Relaxed structures from a DFT study of interstitial Si at the Si core of the basal 30° Shockley partial in SiC (P63mc)

They can include metastable forms and reference structures, such as a clean host or a free molecule. Learned potentials proposed many of the starting structures, and made any amorphous part.

The defect in the dipole's cell (C448Si449, charge +2), relaxed in r2SCAN:
897
Lattice="19.1785 -20.1684 -0.681 18.2296 20.1684 0.7312 0 0 12.3107" pbc="T T T"
C 24.25 -2.809 0.03
Si 11.867 0.265 0.04
C 19.034 -2.831 0.14
Si 20.777 -2.185 0.085
C 15.392 -0.328 0.073
C 17.269 -17.956 0.201
Si 20.836 -17.332 0.204
C 20.889 -5.35 0.231
Si 19.09 -4.727 0.217
Si 24.443 -4.691 0.249
Si 15.485 -2.216 0.181
C 15.55 -15.434 0.285
C 20.887 -15.44 0.256
Si 19.113 -14.809 0.264
C 19.14 -12.912 0.292
C 24.503 -12.925 0.324
Si 15.584 -12.287 0.321
Si 20.924 -12.292 0.296
C 15.592 -10.402 0.321
C 20.931 -10.397 0.307
Si 17.367 -9.772 0.3
Si 22.71 -9.77 0.332
C 12.035 -7.889 0.349
C 17.361 -7.878 0.28
C 22.704 -7.863 0.326
Si 15.579 -7.259 0.293
Si 20.91 -7.248 0.283
C 15.561 -5.373 0.263
Si 13.778 -4.753 0.304
C 13.74 -2.861 0.268
Si 10.249 -2.316 0.333
C 13.804 -12.902 0.356
C 10.258 -10.384 0.417
C 26.289 -10.399 0.409
Si 12.038 -9.769 0.368
Si 10.254 -7.28 0.41
Si 26.287 -7.216 0.427
C 10.251 -5.41 0.416
C 26.27 -5.277 0.415
Si 28.074 -9.776 0.473
C 28.068 -7.855 0.514
Si 8.48 -4.781 0.493
C 8.488 -2.903 0.535
C 31.685 -5.354 0.634
Si 29.919 -4.702 0.589
Si 8.667 0.248 0.592
C 3.224 -2.842 0.675
C 29.931 -2.802 0.687
Si 5.001 -2.219 0.655
Si 31.766 -2.189 0.736
C 5.074 -0.325 0.754
Si 3.327 0.314 0.786
C 31.879 -0.297 0.858
Si 30.143 0.346 0.921
Si 35.426 0.323 0.853
C 3.425 2.205 0.882
Si 7.051 2.786 0.944
C 8.848 2.115 0.992
C 30.195 2.243 1.021
Si 33.74 2.847 0.967
C 7.09 4.686 1.005
Si 5.304 5.335 0.973
Si 28.482 2.999 1.109
C 28.489 4.845 1.139
Si 10.698 5.293 1.128
Si 32.016 5.377 1.063
C 10.692 7.21 1.136
Si 7.112 7.855 1.056
C 24.97 2.355 1.249
Si 26.709 5.441 1.211
C 26.708 7.311 1.213
Si 12.477 7.846 1.214
Si 28.489 7.914 1.157
C 12.47 9.749 1.23
Si 24.928 10.408 1.218
C 24.931 12.287 1.217
Si 25.015 0.516 1.297
Si 12.522 2.784 1.349
Si 23.196 2.917 1.325
C 12.497 4.683 1.259
C 17.863 4.73 1.345
C 23.168 4.786 1.292
Si 16.075 5.351 1.321
Si 21.392 5.394 1.321
C 16.054 7.246 1.284
C 21.379 7.279 1.297
Si 17.829 7.879 1.301
Si 23.151 7.91 1.269
C 17.822 9.767 1.294
C 23.15 9.786 1.257
Si 14.257 10.385 1.273
Si 19.6 10.404 1.29
C 14.261 12.288 1.299
C 19.609 12.296 1.302
Si 12.486 12.916 1.275
Si 17.836 12.917 1.317
Si 23.162 12.914 1.267
C 23.178 14.796 1.302
Si 21.416 15.435 1.344
C 14.339 2.19 1.411
C 19.703 2.223 1.398
Si 17.911 2.843 1.407
C 17.86 14.806 1.354
Si 16.093 15.438 1.362
C 16.14 17.334 1.426
Si 17.931 17.966 1.434
Si 23.413 -2.139 1.533
C 23.331 -0.265 1.452
Si 19.793 0.332 1.502
C 18.005 19.861 1.508
C 18.055 -0.318 1.553
Si 14.447 0.3 1.588
C 19.931 -17.957 1.729
Si 18.168 -17.328 1.747
C 16.391 -2.844 1.721
C 21.706 -2.817 1.672
Si 18.139 -2.204 1.671
C 12.661 -0.35 1.686
C 18.214 -15.438 1.797
Si 16.446 -14.804 1.824
Si 21.793 -14.816 1.804
C 21.82 -12.913 1.834
Si 18.25 -12.291 1.835
C 18.259 -10.401 1.839
Si 20.035 -9.77 1.841
C 14.695 -7.879 1.841
C 20.029 -7.87 1.825
Si 18.242 -7.253 1.812
C 18.223 -5.362 1.771
C 23.566 -5.335 1.801
Si 16.434 -4.737 1.784
Si 21.754 -4.718 1.762
Si 12.825 -2.232 1.8
C 16.47 -12.912 1.852
Si 12.924 -12.271 1.905
Si 23.608 -12.297 1.86
C 12.928 -10.395 1.899
C 23.613 -10.39 1.881
Si 14.702 -9.769 1.862
Si 25.398 -9.765 1.941
Si 12.912 -7.263 1.876
Si 23.587 -7.247 1.868
C 12.894 -5.377 1.86
Si 11.113 -4.755 1.938
Si 27.287 -4.742 1.917
C 11.067 -2.829 1.946
Si 9.366 -9.767 1.965
C 9.364 -7.894 1.954
C 25.396 -7.822 1.969
Si 7.591 -7.27 2.016
C 7.6 -5.396 2.042
Si 28.998 -7.263 2.067
C 29.026 -5.369 2.104
Si 5.841 -4.746 2.106
Si 7.666 -2.256 2.117
Si 32.603 -4.727 2.196
C 5.878 -2.853 2.167
Si 2.353 -2.206 2.226
Si 26.018 -1.774 2.15
C 7.826 -0.365 2.196
C 27.453 -2.922 2.312
C 32.646 -2.829 2.271
Si 29.166 -2.178 2.302
Si 34.448 -2.2 2.293
C 2.421 -0.311 2.302
Si 0.671 0.321 2.328
Si 6.026 0.288 2.282
Si 27.654 0.589 2.273
C 34.525 -0.306 2.383
Si 32.77 0.331 2.42
Si 4.344 2.819 2.437
C 29.265 -0.297 2.478
C 6.126 2.176 2.451
C 32.843 2.219 2.501
C 4.394 4.715 2.496
Si 9.78 2.725 2.621
Si 31.092 2.862 2.563
C 9.791 4.645 2.631
C 31.122 4.749 2.607
Si 8.001 5.305 2.568
C 8.01 7.221 2.598
C 27.619 2.39 2.664
Si 29.37 5.427 2.676
C 29.376 7.301 2.689
Si 9.796 7.841 2.666
C 9.792 9.754 2.701
C 25.816 9.785 2.748
C 26.012 -0.108 2.823
Si 25.849 2.946 2.782
C 25.826 4.809 2.769
Si 13.395 5.325 2.799
Si 24.051 5.415 2.818
C 13.378 7.227 2.766
C 18.721 7.258 2.845
C 24.042 7.294 2.804
Si 15.158 7.863 2.813
Si 20.492 7.893 2.837
Si 25.818 7.916 2.76
C 15.15 9.756 2.815
C 20.488 9.776 2.826
Si 11.584 10.375 2.765
Si 16.932 10.394 2.833
Si 22.264 10.41 2.803
C 11.59 12.281 2.802
C 22.271 12.296 2.809
Si 15.166 12.911 2.847
Si 20.501 12.919 2.841
C 11.606 2.136 2.892
C 22.357 2.241 2.887
Si 15.235 2.825 2.938
Si 20.57 2.859 2.923
C 15.191 4.713 2.861
C 20.525 4.743 2.872
Si 18.742 5.366 2.877
C 16.94 12.291 2.851
C 15.191 14.804 2.887
C 20.522 14.805 2.877
Si 18.758 15.438 2.901
Si 22.438 0.352 2.996
C 17.035 2.209 2.956
C 18.801 17.331 2.961
C 15.401 -0.332 3.117
C 20.7 -0.304 3.058
Si 17.142 0.315 3.068
C 19.052 -2.83 3.224
C 24.607 -2.815 3.218
Si 15.486 -2.22 3.247
Si 20.804 -2.185 3.195
C 17.27 -17.956 3.277
Si 20.837 -17.333 3.279
C 20.888 -15.441 3.333
Si 19.113 -14.809 3.341
C 15.562 -5.374 3.337
C 20.894 -5.351 3.314
Si 24.416 -4.76 3.337
Si 19.094 -4.726 3.299
C 13.741 -2.865 3.324
Si 11.788 0.255 3.288
C 15.552 -15.434 3.362
C 13.806 -12.903 3.433
C 19.141 -12.913 3.37
C 24.5 -12.923 3.401
Si 15.584 -12.287 3.397
Si 20.924 -12.293 3.373
C 15.592 -10.403 3.395
C 20.932 -10.397 3.384
Si 12.037 -9.77 3.444
Si 17.367 -9.773 3.377
Si 22.71 -9.771 3.412
C 12.034 -7.889 3.426
C 17.361 -7.879 3.356
C 22.705 -7.862 3.406
Si 15.579 -7.26 3.37
Si 20.91 -7.248 3.363
Si 13.779 -4.756 3.376
C 10.257 -10.384 3.495
C 26.291 -10.404 3.485
Si 10.253 -7.282 3.478
Si 26.301 -7.254 3.538
C 10.249 -5.413 3.486
C 26.309 -5.231 3.542
Si 28.078 -9.789 3.554
C 28.081 -7.859 3.596
Si 8.477 -4.787 3.582
C 8.474 -2.914 3.645
Si 10.227 -2.314 3.593
C 31.702 -5.37 3.717
Si 29.944 -4.727 3.689
C 3.223 -2.841 3.747
Si 5.002 -2.219 3.724
Si 26.485 -3.288 3.762
C 30.026 -2.829 3.813
Si 31.81 -2.192 3.842
C 5.083 -0.324 3.797
Si 3.331 0.313 3.842
Si 8.592 0.263 3.841
Si 35.43 0.323 3.931
C 31.87 -0.297 3.956
Si 30.112 0.349 4.024
C 3.428 2.204 3.956
Si 7.036 2.801 4.029
Si 33.741 2.847 4.044
C 8.812 2.14 4.088
C 30.202 2.234 4.107
C 7.082 4.696 4.083
Si 5.3 5.34 4.051
Si 32.018 5.376 4.14
Si 7.113 7.85 4.132
C 10.216 -0.505 4.156
Si 28.476 2.933 4.203
C 28.485 4.805 4.224
Si 10.7 5.292 4.202
C 10.693 7.208 4.212
Si 28.488 7.915 4.236
C 25.007 2.252 4.342
C 12.503 4.687 4.33
Si 26.714 5.428 4.293
C 26.71 7.303 4.291
Si 12.479 7.84 4.292
Si 23.154 7.906 4.347
C 12.475 9.739 4.309
C 23.151 9.783 4.335
Si 24.928 10.408 4.295
C 24.931 12.288 4.294
Si 23.162 12.915 4.343
Si 25.132 0.354 4.43
Si 12.534 2.795 4.42
Si 23.229 2.873 4.406
C 17.863 4.727 4.423
C 23.185 4.757 4.37
Si 16.074 5.348 4.4
Si 21.404 5.38 4.398
C 16.053 7.244 4.363
C 21.385 7.269 4.374
Si 17.829 7.877 4.379
C 17.822 9.766 4.372
Si 14.261 10.38 4.351
Si 19.6 10.403 4.368
C 14.27 12.281 4.378
C 19.609 12.295 4.38
Si 12.499 12.901 4.355
Si 17.837 12.915 4.395
C 17.862 14.805 4.432
C 23.178 14.797 4.375
Si 16.097 15.437 4.44
Si 21.415 15.435 4.419
C 23.383 -0.297 4.522
C 14.355 2.192 4.483
C 19.701 2.219 4.476
Si 17.909 2.84 4.485
C 16.144 17.332 4.504
Si 17.934 17.965 4.512
C 18.039 -0.317 4.631
Si 14.531 0.299 4.648
Si 19.788 0.329 4.58
C 18.007 19.86 4.587
C 21.778 -2.819 4.728
Si 18.136 -2.204 4.745
Si 23.551 -2.159 4.734
C 12.844 -0.365 4.741
C 19.934 -17.959 4.806
Si 18.169 -17.329 4.825
C 18.22 -5.363 4.848
Si 21.774 -4.717 4.844
C 16.382 -2.841 4.798
C 18.215 -15.439 4.875
Si 16.446 -14.805 4.902
Si 21.789 -14.813 4.882
C 16.47 -12.911 4.929
C 21.817 -12.913 4.912
Si 18.25 -12.291 4.912
Si 23.605 -12.302 4.939
C 18.259 -10.401 4.916
Si 14.706 -9.776 4.939
Si 20.035 -9.772 4.919
C 14.705 -7.892 4.917
C 20.028 -7.872 4.902
Si 18.24 -7.254 4.89
C 12.927 -5.416 4.936
C 23.586 -5.34 4.898
Si 16.43 -4.736 4.861
Si 12.869 -2.259 4.872
Si 12.925 -12.271 4.981
C 12.929 -10.394 4.976
C 23.61 -10.397 4.959
Si 9.367 -9.764 5.043
Si 25.394 -9.781 5.018
C 9.366 -7.886 5.033
C 25.391 -7.853 5.045
Si 12.929 -7.283 4.953
Si 23.592 -7.252 4.953
Si 11.153 -4.835 5.012
C 11.166 -3.006 5.015
Si 7.59 -7.272 5.095
C 7.592 -5.401 5.122
Si 29.015 -7.296 5.164
C 29.073 -5.407 5.214
Si 5.831 -4.752 5.184
C 5.845 -2.866 5.247
Si 7.603 -2.249 5.199
Si 27.349 -4.843 5.303
Si 32.615 -4.731 5.281
C 27.353 -2.945 5.259
Si 2.361 -2.206 5.304
Si 29.124 -2.184 5.34
C 7.614 -0.355 5.297
C 32.676 -2.836 5.364
Si 34.463 -2.202 5.379
C 2.441 -0.311 5.379
Si 0.68 0.319 5.405
Si 5.929 0.304 5.373
C 29.183 -0.292 5.54
C 34.535 -0.306 5.46
Si 32.785 0.333 5.492
C 6.101 2.19 5.531
Si 4.334 2.831 5.517
C 32.849 2.22 5.58
Si 31.098 2.865 5.638
C 4.388 4.721 5.573
Si 8.003 5.305 5.645
C 27.597 2.361 5.749
Si 9.799 2.738 5.688
C 9.797 4.652 5.708
C 31.126 4.751 5.683
Si 29.373 5.426 5.744
C 8.01 7.22 5.676
Si 9.798 7.836 5.745
C 25.824 4.799 5.845
C 13.376 7.224 5.848
C 29.378 7.3 5.762
Si 25.819 7.915 5.835
C 9.795 9.747 5.78
C 25.817 9.787 5.824
Si 11.59 10.365 5.844
C 10.243 -0.514 5.895
Si 25.844 2.932 5.854
C 15.189 4.712 5.942
C 20.529 4.738 5.948
Si 13.393 5.322 5.881
Si 24.053 5.408 5.895
C 18.723 7.257 5.922
C 24.044 7.289 5.881
Si 15.157 7.861 5.892
Si 20.495 7.89 5.913
C 15.15 9.754 5.894
C 20.489 9.774 5.903
Si 16.933 10.392 5.911
Si 22.265 10.41 5.88
C 11.603 12.266 5.88
C 16.942 12.288 5.93
C 22.272 12.297 5.886
Si 15.17 12.908 5.927
Si 20.502 12.919 5.919
C 25.979 -0.327 5.98
C 11.637 2.155 5.951
C 17.031 2.208 6.035
C 22.361 2.228 5.96
Si 15.231 2.824 6.018
Si 20.575 2.853 5.996
Si 18.744 5.364 5.953
C 15.198 14.8 5.967
C 20.524 14.805 5.955
Si 18.76 15.438 5.98
C 18.804 17.333 6.041
C 20.708 -0.31 6.122
Si 22.454 0.339 6.06
Si 27.606 0.544 6.122
C 15.39 -0.328 6.226
Si 11.866 0.265 6.195
Si 17.135 0.316 6.162
C 19.06 -2.832 6.287
C 24.458 -2.819 6.322
Si 15.482 -2.216 6.333
Si 20.823 -2.194 6.254
C 17.271 -17.956 6.356
Si 20.836 -17.333 6.359
C 15.552 -15.434 6.441
C 20.887 -15.441 6.411
Si 19.113 -14.81 6.419
C 19.14 -12.913 6.447
C 17.36 -7.879 6.434
Si 15.579 -7.26 6.447
Si 20.912 -7.249 6.439
C 15.56 -5.375 6.416
C 20.897 -5.354 6.386
Si 19.098 -4.728 6.372
C 13.738 -2.861 6.421
C 13.805 -12.902 6.511
C 24.501 -12.929 6.479
Si 15.584 -12.287 6.476
Si 20.923 -12.294 6.452
C 15.592 -10.403 6.476
C 20.931 -10.399 6.462
Si 12.037 -9.77 6.523
Si 17.366 -9.773 6.455
Si 22.71 -9.773 6.491
C 12.034 -7.889 6.504
C 22.705 -7.865 6.485
Si 13.777 -4.754 6.458
Si 24.477 -4.719 6.456
Si 10.248 -2.316 6.488
Si 26.229 -2.155 6.467
C 10.258 -10.385 6.571
C 26.289 -10.41 6.565
Si 28.079 -9.795 6.637
Si 10.254 -7.281 6.565
Si 26.286 -7.281 6.624
C 10.25 -5.41 6.571
C 26.272 -5.386 6.648
Si 8.48 -4.781 6.648
C 28.078 -7.882 6.676
C 8.487 -2.903 6.69
Si 8.667 0.248 6.748
C 31.711 -5.367 6.801
Si 29.959 -4.721 6.791
C 3.223 -2.842 6.831
Si 5.001 -2.219 6.811
C 29.994 -2.824 6.861
Si 31.797 -2.194 6.906
C 5.074 -0.325 6.909
Si 3.327 0.314 6.941
C 31.891 -0.3 7.018
Si 35.429 0.323 7.01
C 3.425 2.204 7.037
Si 30.156 0.342 7.087
C 8.848 2.115 7.147
Si 7.051 2.785 7.099
Si 33.742 2.847 7.123
Si 5.303 5.333 7.128
C 30.202 2.238 7.178
C 7.09 4.685 7.16
Si 32.018 5.377 7.217
Si 7.112 7.848 7.212
Si 28.483 2.977 7.273
C 28.491 4.83 7.296
Si 10.698 5.291 7.284
C 10.692 7.208 7.293
Si 28.489 7.913 7.311
C 24.998 2.253 7.416
C 12.497 4.682 7.415
C 23.182 4.758 7.447
Si 26.713 5.435 7.363
C 16.054 7.245 7.441
C 26.71 7.307 7.365
Si 12.478 7.842 7.374
Si 23.154 7.906 7.423
C 12.473 9.742 7.393
C 23.151 9.783 7.411
Si 14.26 10.38 7.431
Si 19.601 10.403 7.445
Si 24.928 10.408 7.372
C 24.931 12.287 7.372
Si 12.498 12.904 7.437
Si 23.162 12.914 7.422
Si 25.071 0.356 7.518
C 19.7 2.22 7.547
Si 12.522 2.784 7.504
Si 23.22 2.874 7.481
C 17.863 4.728 7.499
Si 16.075 5.35 7.476
Si 21.402 5.38 7.476
C 21.384 7.269 7.452
Si 17.829 7.878 7.456
C 17.822 9.766 7.45
C 14.269 12.282 7.458
C 19.61 12.295 7.457
Si 17.837 12.915 7.474
C 17.863 14.804 7.511
C 23.178 14.796 7.457
Si 16.098 15.437 7.521
Si 21.416 15.435 7.499
C 23.337 -0.297 7.621
Si 19.79 0.328 7.646
C 14.339 2.19 7.566
Si 17.91 2.842 7.559
C 16.148 17.333 7.59
Si 17.936 17.965 7.594
C 18.049 -0.32 7.699
Si 14.446 0.3 7.741
C 18.008 19.861 7.665
C 21.723 -2.823 7.819
Si 18.135 -2.207 7.811
Si 23.485 -2.178 7.806
C 12.66 -0.35 7.841
C 19.932 -17.957 7.885
Si 18.169 -17.328 7.903
C 18.221 -5.365 7.921
Si 16.434 -4.738 7.935
Si 21.772 -4.721 7.921
C 16.386 -2.845 7.867
C 18.215 -15.438 7.953
Si 16.446 -14.804 7.98
Si 21.791 -14.818 7.959
C 16.47 -12.912 8.007
C 21.817 -12.918 7.989
Si 18.25 -12.291 7.99
Si 23.603 -12.304 8.016
C 18.258 -10.402 7.994
C 23.606 -10.405 8.037
Si 14.702 -9.77 8.017
Si 20.034 -9.772 7.996
C 14.695 -7.879 7.995
C 20.028 -7.874 7.978
Si 12.912 -7.263 8.031
Si 18.242 -7.255 7.965
Si 23.592 -7.247 8.035
C 12.894 -5.377 8.014
C 23.578 -5.345 7.979
Si 12.824 -2.232 7.954
Si 12.925 -12.271 8.059
C 12.928 -10.394 8.054
Si 9.366 -9.767 8.119
Si 25.389 -9.785 8.103
C 9.364 -7.893 8.11
C 25.379 -7.876 8.131
Si 11.113 -4.755 8.093
C 11.066 -2.829 8.101
C 27.214 -2.73 8.073
Si 7.591 -7.27 8.171
Si 28.979 -7.242 8.234
C 7.6 -5.396 8.197
Si 27.206 -4.669 8.167
C 28.988 -5.329 8.268
Si 5.842 -4.746 8.261
C 5.878 -2.853 8.323
Si 7.666 -2.257 8.273
Si 32.608 -4.726 8.363
C 32.65 -2.829 8.441
Si 2.355 -2.206 8.383
Si 29.068 -2.158 8.373
C 7.827 -0.365 8.351
Si 6.026 0.288 8.437
Si 34.45 -2.199 8.458
C 2.422 -0.311 8.458
C 34.528 -0.305 8.541
Si 0.672 0.321 8.485
Si 27.629 0.562 8.482
C 29.265 -0.29 8.626
Si 32.773 0.332 8.579
C 6.126 2.176 8.606
Si 4.344 2.819 8.593
C 32.846 2.22 8.658
Si 31.095 2.865 8.719
C 4.394 4.713 8.651
Si 8.002 5.304 8.724
C 27.612 2.379 8.834
Si 9.78 2.725 8.777
C 9.792 4.645 8.787
C 31.124 4.752 8.761
Si 29.372 5.428 8.828
C 8.009 7.218 8.755
C 29.377 7.302 8.842
Si 9.796 7.838 8.825
Si 25.847 2.952 8.92
C 25.828 4.814 8.914
C 13.378 7.227 8.925
Si 25.818 7.917 8.912
C 9.792 9.746 8.862
C 25.816 9.786 8.901
Si 11.578 10.38 8.922
C 11.606 2.135 9.047
C 22.342 2.242 9.035
C 15.19 4.713 9.016
C 20.522 4.744 9.025
Si 13.395 5.325 8.956
Si 18.74 5.367 9.03
Si 24.051 5.415 8.969
C 18.72 7.259 8.999
C 24.042 7.294 8.957
Si 15.157 7.863 8.97
Si 20.492 7.893 8.99
C 15.149 9.756 8.974
C 20.488 9.776 8.98
Si 16.932 10.394 8.989
Si 22.264 10.41 8.956
C 11.578 12.292 8.957
C 16.94 12.29 9.008
C 22.271 12.296 8.963
Si 15.166 12.911 9.007
Si 20.501 12.919 8.997
C 15.194 14.805 9.047
C 20.523 14.804 9.033
C 26.025 -0.231 9.08
Si 22.41 0.353 9.131
C 17.034 2.208 9.109
Si 15.235 2.825 9.092
Si 20.563 2.86 9.071
Si 18.759 15.438 9.058
C 18.803 17.331 9.12
C 20.675 -0.307 9.199
Si 17.139 0.314 9.218
Si 20.766 -2.193 9.317
C 15.399 -0.333 9.27
C 17.27 -17.955 9.434
Si 20.837 -17.333 9.436
Si 19.089 -4.729 9.447
C 19.022 -2.834 9.362
C 24.425 -2.784 9.38
Si 15.485 -2.221 9.397
Si 11.789 0.255 9.444
C 15.552 -15.433 9.518
C 20.887 -15.442 9.489
Si 19.113 -14.81 9.497
C 19.139 -12.914 9.525
Si 20.923 -12.294 9.529
C 20.929 -10.4 9.54
Si 17.367 -9.773 9.532
C 17.361 -7.878 9.511
Si 15.58 -7.26 9.524
Si 20.909 -7.251 9.515
C 15.562 -5.374 9.491
C 20.886 -5.358 9.461
Si 13.779 -4.756 9.531
Si 24.468 -4.692 9.515
C 13.74 -2.865 9.478
Si 26.205 -2.085 9.456
C 13.805 -12.902 9.588
C 24.5 -12.925 9.557
Si 15.584 -12.287 9.552
C 10.258 -10.381 9.65
C 15.592 -10.402 9.551
C 26.29 -10.411 9.645
Si 12.038 -9.769 9.599
Si 22.708 -9.774 9.567
C 12.035 -7.888 9.581
C 22.698 -7.871 9.561
Si 10.254 -7.282 9.634
C 10.249 -5.412 9.641
Si 28.074 -9.779 9.71
C 28.067 -7.859 9.748
Si 26.286 -7.223 9.672
C 26.275 -5.298 9.663
Si 8.477 -4.787 9.737
Si 10.228 -2.314 9.749
Si 29.905 -4.697 9.843
C 8.475 -2.914 9.801
C 31.678 -5.351 9.872
C 3.225 -2.841 9.903
C 29.924 -2.801 9.93
Si 5.003 -2.219 9.88
Si 31.754 -2.184 9.98
C 5.084 -0.324 9.953
Si 3.332 0.313 9.998
Si 8.592 0.263 9.997
C 31.86 -0.292 10.109
Si 35.429 0.324 10.088
C 3.428 2.204 10.112
Si 30.106 0.359 10.17
C 8.813 2.139 10.244
Si 7.036 2.801 10.185
Si 33.742 2.849 10.2
C 7.082 4.695 10.24
Si 5.3 5.339 10.207
C 10.217 -0.505 10.311
C 30.2 2.244 10.259
Si 32.018 5.378 10.295
Si 7.113 7.85 10.291
Si 28.474 2.948 10.355
C 28.485 4.817 10.375
Si 10.7 5.292 10.358
Si 26.713 5.44 10.439
C 10.693 7.208 10.37
C 26.71 7.312 10.443
Si 12.477 7.847 10.45
Si 28.489 7.918 10.389
Si 24.928 10.409 10.449
C 24.932 12.288 10.449
Si 25.042 0.476 10.515
C 24.969 2.335 10.467
Si 23.199 2.908 10.547
C 12.503 4.686 10.486
C 23.169 4.782 10.523
C 16.053 7.245 10.518
C 21.38 7.278 10.53
Si 17.828 7.879 10.534
Si 23.151 7.911 10.5
C 12.469 9.751 10.468
C 17.821 9.767 10.528
C 23.151 9.786 10.489
Si 14.255 10.387 10.507
Si 19.6 10.404 10.523
C 14.259 12.29 10.534
C 19.609 12.296 10.535
Si 12.482 12.919 10.511
Si 23.162 12.915 10.498
C 23.178 14.797 10.53
C 14.356 2.192 10.638
C 19.696 2.223 10.629
Si 12.535 2.794 10.576
Si 17.906 2.841 10.638
C 17.86 4.729 10.577
Si 16.072 5.349 10.555
Si 21.393 5.393 10.552
Si 17.836 12.916 10.551
C 17.862 14.806 10.589
Si 16.097 15.438 10.598
Si 21.416 15.435 10.574
C 23.318 -0.267 10.662
Si 19.775 0.331 10.727
C 16.143 17.333 10.665
Si 17.933 17.966 10.671
C 18.007 19.861 10.744
Si 23.389 -2.159 10.802
C 18.03 -0.317 10.784
Si 14.533 0.299 10.804
C 21.659 -2.818 10.866
Si 18.124 -2.205 10.894
C 12.846 -0.366 10.897
C 19.934 -17.958 10.963
Si 18.169 -17.328 10.981
C 18.215 -15.439 11.031
Si 21.789 -14.813 11.038
Si 18.24 -7.253 11.045
C 18.218 -5.363 11.002
C 23.566 -5.348 11.039
Si 16.428 -4.736 11.016
Si 21.759 -4.717 10.987
C 16.374 -2.841 10.952
Si 12.871 -2.259 11.028
Si 16.446 -14.804 11.058
C 16.469 -12.911 11.085
C 21.817 -12.913 11.067
Si 12.925 -12.269 11.137
Si 18.25 -12.291 11.068
Si 23.605 -12.3 11.093
C 12.93 -10.392 11.132
C 18.258 -10.401 11.072
C 23.61 -10.397 11.114
Si 14.707 -9.775 11.095
Si 20.034 -9.771 11.074
C 14.706 -7.891 11.073
C 20.027 -7.872 11.058
Si 12.93 -7.283 11.109
Si 23.588 -7.243 11.098
C 12.928 -5.416 11.092
C 27.152 -2.692 11.141
Si 9.367 -9.762 11.198
Si 25.393 -9.769 11.171
C 9.367 -7.885 11.188
C 25.385 -7.848 11.194
Si 11.153 -4.834 11.167
Si 27.178 -4.631 11.202
C 11.168 -3.006 11.171
Si 7.59 -7.272 11.251
Si 28.968 -7.225 11.304
C 7.592 -5.401 11.278
C 28.964 -5.308 11.34
Si 5.832 -4.752 11.34
Si 32.598 -4.724 11.429
C 5.846 -2.866 11.402
Si 7.603 -2.249 11.355
C 32.639 -2.829 11.503
Si 2.361 -2.206 11.46
Si 34.443 -2.199 11.528
Si 29.005 -2.131 11.46
C 7.615 -0.355 11.452
C 2.441 -0.311 11.535
Si 5.93 0.304 11.529
C 34.528 -0.305 11.614
Si 0.679 0.319 11.561
Si 32.778 0.334 11.644
C 29.16 -0.253 11.681
C 6.102 2.19 11.687
C 32.846 2.221 11.734
Si 4.334 2.831 11.673
C 4.388 4.722 11.73
Si 9.799 2.738 11.844
Si 31.096 2.867 11.791
C 31.124 4.754 11.838
Si 8.004 5.306 11.801
C 8.01 7.221 11.834
C 27.583 2.403 11.901
C 9.797 4.652 11.864
Si 29.373 5.435 11.897
C 29.377 7.306 11.916
Si 9.796 7.842 11.901
C 9.79 9.753 11.936
C 25.86 -0.097 12.031
Si 25.828 2.98 11.988
C 25.819 4.833 11.993
Si 13.393 5.323 12.036
Si 24.044 5.427 12.047
C 13.376 7.226 12.002
C 24.04 7.302 12.036
Si 15.156 7.864 12.047
Si 25.818 7.919 11.99
C 15.148 9.758 12.049
C 25.818 9.789 11.98
Si 11.574 10.388 11.998
Si 22.265 10.411 12.035
C 11.57 12.302 12.034
C 22.273 12.298 12.041
C 10.244 -0.514 12.051
C 11.638 2.154 12.107
C 22.348 2.254 12.115
C 15.188 4.713 12.098
C 20.521 4.748 12.103
Si 18.739 5.369 12.108
C 18.72 7.26 12.077
Si 20.491 7.896 12.068
C 20.488 9.779 12.058
Si 16.931 10.395 12.066
C 16.938 12.292 12.085
Si 15.163 12.914 12.081
Si 20.502 12.92 12.074
C 15.188 14.807 12.12
C 20.524 14.806 12.11
Si 18.76 15.439 12.135
Si 22.418 0.367 12.191
Si 27.576 0.585 12.23
C 17.033 2.209 12.193
Si 15.231 2.824 12.174
Si 20.563 2.864 12.151
C 18.805 17.333 12.196
Si 25.888 -1.927 12.252
C 20.687 -0.302 12.279
Si 17.137 0.316 12.32
